Relaxed surfaces of ZnIr2Te (P4/nmm)

Miller indices refer to the conventional cell with roughly a = 4.0 Å, c = 9.7 Å. A slab's termination, or an adsorbate's site, needn't be the most stable one. Unless it was free, the lattice is the bulk crystal's, which may come from another functional.

A (001) slab (8 Ir, 4 Te and 4 Zn atoms), relaxed in r2SCAN:
16
Lattice="4.0361 0 0 0 4.0361 0 0 0 30.6137" pbc="T T F"
Te 2.018 0 7.159
Ir 0 0 8.769
Ir 2.018 2.018 8.769
Zn 0 2.018 10.364
Zn 2.018 0 10.59
Ir 0 0 12.186
Ir 2.018 2.018 12.186
Te 0 2.018 13.795
Te 2.018 0 16.819
Ir 0 0 18.428
Ir 2.018 2.018 18.428
Zn 0 2.018 20.024
Zn 2.018 0 20.25
Ir 0 0 21.845
Ir 2.018 2.018 21.845
Te 0 2.018 23.454
